Relaxed crystal structures

Li7In (Fm-3m), relaxed in r2SCAN:
{"group": "Fm-3m", "cell": {"a": 8.494}, "sites": [["Li", "4a", 0, 0, 0], ["Li", "24d", 0, 0.25, 0.25], ["In", "4b", 0.5, 0.5, 0.5]]}

Li2AgIn (F-43m), relaxed in r2SCAN:
{"group": "F-43m", "cell": {"a": 6.541}, "sites": [["In", "4a", 0, 0, 0], ["Ag", "4c", 0.25, 0.25, 0.25], ["Li", "4b", 0.5, 0.5, 0.5], ["Li", "4d", 0.75, 0.75, 0.75]]}

Li2In (Cmcm), relaxed in r2SCAN:
{"group": "Cmcm", "cell": {"a": 4.725, "b": 10.033, "c": 4.711}, "sites": [["In", "4c", 0, 0.0871, 0.25], ["Li", "4c", 0, 0.7578, 0.25], ["Li", "4c", 0, 0.4105, 0.25]]}

Li5InB3 (C2/m), relaxed in r2SCAN:
{"group": "C2/m", "cell": {"a": 5.188, "b": 9.007, "c": 10.693, "beta": 89.8}, "sites": [["In", "4i", 0.3267, 0, 0.1125], ["Li", "8j", 0.3342, 0.3315, 0.1127], ["Li", "4i", 0.0111, 0, 0.3614], ["Li", "8j", -0.0043, 0.335, 0.3609], ["B", "4i", 0.3332, 0, 0.5025], ["B", "8j", 0.3334, 0.3333, 0.4987]]}

Li5InB4 (P2/m), relaxed in r2SCAN:
{"group": "P2/m", "cell": {"a": 5.174, "b": 3.002, "c": 8.597, "beta": 102.61}, "sites": [["In", "1a", 0, 0, 0], ["Li", "1e", 0.5, 0.5, 0], ["Li", "2m", 0.4268, 0, 0.3235], ["Li", "2n", 0.9446, 0.5, 0.3202], ["B", "2m", 0.1697, 0, 0.5052], ["B", "2n", 0.666, 0.5, 0.4946]]}

Li2RhIn (F-43m), relaxed in r2SCAN:
{"group": "F-43m", "cell": {"a": 6.268}, "sites": [["In", "4a", 0, 0, 0], ["Rh", "4c", 0.25, 0.25, 0.25], ["Li", "4b", 0.5, 0.5, 0.5], ["Li", "4d", 0.75, 0.75, 0.75]]}

Li6InSb (P4/mmm), relaxed in r2SCAN:
{"group": "P4/mmm", "cell": {"a": 4.413, "c": 7.391}, "sites": [["In", "1a", 0, 0, 0], ["Sb", "1d", 0.5, 0.5, 0.5], ["Li", "1c", 0.5, 0.5, 0], ["Li", "1b", 0, 0, 0.5], ["Li", "4i", 0, 0.5, 0.2661]]}

Li2ScIn (Fm-3m), relaxed in PBEsol:
{"group": "Fm-3m", "cell": {"a": 6.54}, "sites": [["In", "4a", 0, 0, 0], ["Sc", "4b", 0.5, 0.5, 0.5], ["Li", "8c", 0.25, 0.25, 0.25]]}

Li2ZrIn (Fm-3m), relaxed in r2SCAN:
{"group": "Fm-3m", "cell": {"a": 6.533}, "sites": [["In", "4a", 0, 0, 0], ["Zr", "4b", 0.5, 0.5, 0.5], ["Li", "8c", 0.25, 0.25, 0.25]]}

Li2InPb (Fm-3m), relaxed in PBEsol:
{"group": "Fm-3m", "cell": {"a": 6.857}, "sites": [["In", "4a", 0, 0, 0], ["Pb", "4b", 0.5, 0.5, 0.5], ["Li", "8c", 0.25, 0.25, 0.25]]}

Li2MgIn (F-43m), relaxed in r2SCAN:
{"group": "F-43m", "cell": {"a": 6.788}, "sites": [["In", "4a", 0, 0, 0], ["Mg", "4c", 0.25, 0.25, 0.25], ["Li", "4b", 0.5, 0.5, 0.5], ["Li", "4d", 0.75, 0.75, 0.75]]}

Li3In (Fm-3m), relaxed in r2SCAN:
{"group": "Fm-3m", "cell": {"a": 6.651}, "sites": [["In", "4a", 0, 0, 0], ["Li", "4b", 0.5, 0.5, 0.5], ["Li", "8c", 0.25, 0.25, 0.25]]}
